Relaxed structures from a DFT study of an O vacancy in a stack of amorphous HfO2 between TiN(001) electrodes

They can include metastable forms and reference structures, such as a clean host or a free molecule. Learned potentials proposed many of the starting structures, and made any amorphous part.

A periodic cell (Hf53N65O105Ti65), relaxed in HSE06:
288
Lattice="10.79 0 0 0 10.79 0 -0.3902 -0.1193 27.2244" pbc="T T T"
Ti 4.105 3.251 0.023
N 10.309 4.472 0.039
N 5.327 7.796 0.016
N 9.412 8.671 -0.001
N 0.341 0.324 0.082
Ti 2.403 0.731 0.072
N 4.495 1.16 0.103
Ti 6.565 1.687 0.08
N 8.632 2.001 0.101
Ti 10.71 2.283 0.148
Ti 8.146 4.092 0.088
Ti 1.68 4.908 0.102
Ti 5.671 5.725 0.071
N 7.798 6.163 0.092
Ti 9.89 6.616 0.083
N 1.157 6.948 0.063
Ti 3.24 7.351 0.079
Ti 7.363 8.124 0.087
Ti 0.703 9.087 0.13
Ti 4.92 9.895 0.099
Ti 9.078 10.764 0.138
Ti 2.851 9.445 2.042
N 2.408 0.741 2.147
N 10.711 2.407 2.141
Ti 1.996 2.808 2.117
N 4.067 3.243 2.099
Ti 6.159 3.604 2.081
N 8.214 4.069 2.136
Ti 10.29 4.519 2.103
N 1.586 4.881 2.127
Ti 3.622 5.348 2.071
N 5.73 5.724 2.107
N 3.24 7.375 2.131
N 7.383 8.217 2.124
Ti 9.472 8.581 2.057
Ti 6.911 10.349 2.054
Ti 0.339 0.338 2.197
Ti 4.497 1.118 2.157
N 6.562 1.582 2.16
Ti 8.654 2.027 2.176
Ti 7.827 6.12 2.181
N 9.876 6.557 2.162
Ti 1.15 6.933 2.171
Ti 5.329 7.832 2.172
N 0.761 9.04 2.169
N 4.884 9.868 2.159
N 9.054 10.715 2.155
N 4.479 1.154 4.241
N 8.629 1.976 4.246
Ti 10.713 2.357 4.183
N 2.003 2.809 4.239
Ti 4.077 3.271 4.191
N 6.14 3.641 4.221
Ti 8.191 4.049 4.221
N 10.294 4.476 4.225
Ti 1.634 4.868 4.18
N 3.645 5.301 4.223
Ti 5.67 5.737 4.217
N 7.805 6.141 4.233
N 1.166 6.969 4.227
Ti 3.251 7.38 4.227
N 5.32 7.795 4.207
N 9.464 8.625 4.246
Ti 0.747 9.097 4.216
N 2.828 9.459 4.239
Ti 4.885 9.822 4.248
N 6.968 10.281 4.233
N 0.343 0.327 4.272
Ti 2.397 0.729 4.287
Ti 6.57 1.52 4.294
Ti 9.891 6.586 4.299
Ti 7.379 8.248 4.266
Ti 9.072 10.686 4.304
N 6.564 1.566 6.333
Ti 8.592 2.017 6.326
Ti 1.988 2.795 6.334
N 4.058 3.217 6.306
Ti 6.115 3.603 6.316
N 8.217 4.047 6.33
Ti 10.333 4.51 6.319
N 1.575 4.88 6.348
N 5.732 5.712 6.292
Ti 7.853 6.096 6.31
N 9.883 6.528 6.349
Ti 1.106 6.955 6.272
N 3.239 7.37 6.303
Ti 5.353 7.804 6.256
N 7.414 8.201 6.341
N 0.739 9.047 6.334
N 4.903 9.871 6.344
Ti 0.307 0.331 6.352
N 2.391 0.763 6.351
Ti 4.492 1.198 6.37
N 10.697 2.393 6.376
Ti 3.64 5.23 6.395
Ti 9.501 8.565 6.397
Ti 2.8 9.491 6.435
Ti 6.977 10.299 6.394
N 9.04 10.695 6.381
Ti 3.263 7.348 8.235
N 6.136 3.63 8.341
Ti 5.707 5.754 8.327
Ti 2.31 0.767 8.383
Ti 6.587 1.498 8.359
N 1.963 2.834 8.414
Ti 4.067 3.338 8.378
Ti 8.212 3.965 8.369
N 10.296 4.46 8.406
N 7.815 6.107 8.449
Ti 9.964 6.517 8.383
N 1.175 6.974 8.38
N 5.321 7.798 8.382
Ti 7.353 8.246 8.364
Ti 0.783 8.996 8.385
Ti 4.906 9.766 8.371
Ti 9.08 10.708 8.427
N 0.336 0.333 8.532
N 4.446 1.174 8.52
N 8.594 1.955 8.493
Ti 10.666 2.463 8.52
Ti 1.55 4.87 8.475
N 3.642 5.353 8.517
N 9.51 8.613 8.549
N 2.845 9.415 8.532
N 6.957 10.232 8.563
O 8.192 4.038 10.392
O 5.745 5.76 10.37
O 7.63 8.131 10.439
O 10.396 2.285 10.474
O 4.085 3.353 10.543
O 0.761 9.237 10.492
O 2.444 0.578 10.603
O 6.539 1.293 10.556
O 1.684 5.181 10.554
Hf 7.705 5.971 10.595
O 9.824 6.481 10.553
Hf 2.846 9.255 10.646
O 4.802 10.054 10.617
Hf 4.446 1.425 10.665
Hf 3.781 5.347 10.697
O 9.006 10.644 10.662
Hf 9.721 8.493 11.103
Hf 0.31 0.574 11.197
Hf 8.322 2.212 11.207
O 3.428 7.385 11.156
Hf 6.781 9.875 11.228
Hf 0.563 5.572 12.156
O 5.711 8.459 12.521
O 8.334 8.993 12.602
O 4.146 1.65 12.743
O 7.258 3.057 12.702
O 7.65 6.114 12.659
O 10.535 7.411 12.706
O 1.277 1.362 12.791
O 9.585 1.545 12.769
O 4.218 5.394 12.787
O 2.63 9.275 12.813
O -0.117 9.916 12.753
O 6.963 0.245 12.931
O 10.022 4.323 12.97
O 1.879 3.995 13.055
Hf 3.966 7.477 13.259
O 1.876 6.587 13.523
Hf 2.794 0.434 13.729
Hf 3.785 3.594 13.701
Hf 7.181 7.769 13.781
Hf 8.957 10.645 13.771
Hf 7.786 4.48 13.862
Hf 0.396 2.856 13.961
Hf 0.821 8.462 14.095
O 5.475 7.161 14.669
O 4.417 10.282 14.722
Hf 6.095 0.706 14.766
O 2.439 2.187 14.828
O 7.389 9.394 14.994
O 8.035 1.18 15.13
O 4.985 2.324 15.125
O 6.242 4.683 15.07
O 2.931 7.882 15.166
O 9.971 9.555 15.241
O 1.755 10.142 15.159
O 8.949 3.861 15.379
O 8.153 6.52 15.353
O -0.099 1.533 15.488
O 3.425 4.512 15.489
O 0.581 4.601 15.454
Hf 2.027 5.982 15.613
O 0.27 7.127 15.745
Hf 9.746 5.498 16.408
Hf 6.194 6.182 16.377
Hf 3.737 9.398 16.446
Hf 9.011 2.271 16.638
Hf 3.522 2.592 16.606
Hf 0.392 10.608 16.611
O 6.184 -0.06 16.724
Hf 7.97 9.585 16.932
O 3.266 0.651 17.09
O 4.785 7.75 17.109
O 9.298 0.373 17.357
O 7.346 2.398 17.667
O 10.175 3.603 17.712
O 7.662 5.251 17.709
O 2.07 6.359 17.697
O 1.956 9.27 17.695
O 5.004 5.194 17.826
O 7.239 7.841 17.854
O 10.104 9.063 17.931
O 4.928 2.5 18.03
O 2.357 3.563 18.005
O 0.979 1.049 18.134
O 10.045 6.405 18.276
O 4.458 9.845 18.488
Hf 0.784 7.748 18.567
Hf 5.923 0.804 18.67
Hf 6.381 3.831 18.692
O 7.537 10.378 18.837
Hf 3.266 5.205 18.966
Hf 2.64 0.069 19.073
Hf 0.661 2.847 19.129
Hf 5.359 8.062 19.053
Hf 8.302 6.482 19.414
Hf 9.519 10.347 19.51
O 9.706 1.554 19.77
O 3.78 7.029 19.945
O 6.796 2.102 20.062
O 6.385 6.625 20.118
O 0.677 9.93 20.056
O 4.403 0.977 20.187
O 4.673 4.206 20.244
O 7.61 4.508 20.239
O 8.651 8.489 20.213
O 1.901 1.582 20.446
O 2.038 4.321 20.413
O 1.145 7.037 20.416
O 10.327 3.769 20.584
O 5.903 9.312 20.617
O 2.993 9.646 20.797
Hf 8.521 2.743 20.867
O 9.353 6.221 21.213
Hf 3.41 2.815 21.527
Hf 0.44 5.319 21.532
Hf 5.726 5.342 21.702
Hf 1.358 -0.052 21.844
Hf 2.76 7.638 21.796
Hf 7.578 8.99 21.834
Hf 4.662 10.435 21.827
O 3.287 0.975 22.573
O 4.964 3.515 22.715
O 4.151 6.171 22.678
O 6.631 7.206 22.668
O 8.428 2.218 22.754
O 4.255 8.662 22.798
O 1.698 6.234 22.851
O 2.233 3.575 22.982
O 7.095 4.751 23.017
O 1.707 9.126 22.955
O 6.433 10.341 22.953
Hf 8.544 6.174 23.082
O 8.942 8.196 23.107
O 0.622 1.276 23.154
O 10.069 4.79 23.152
Hf 9.524 1.068 23.769
Hf 2.966 5.246 24.321
Hf 5.16 7.569 24.326
Hf 5.947 3.61 24.635
Hf 1.763 2.404 24.705
O 5.134 5.574 24.999
O 3.092 7.269 25.01
Hf 2.33 9.293 25.013
O 8.57 10.537 25.002
O 6.129 1.631 25.09
O 3.637 3.324 25.126
O 9.273 6.41 25.073
O 6.934 8.291 25.146
Hf 9.215 8.491 25.12
Hf 6.402 10.46 25.084
O 2.154 0.525 25.234
O 10.398 2.354 25.152
Hf 9.877 4.38 25.182
O 1.217 4.571 25.19
O 0.343 8.967 25.25
O 4.546 9.553 25.151
O 7.888 3.912 25.27
N 1.636 2.652 27.111
N 5.742 3.581 27.069
N 3.26 5.198 27.173
N 2.442 9.317 27.159
N 6.585 10.223 27.199
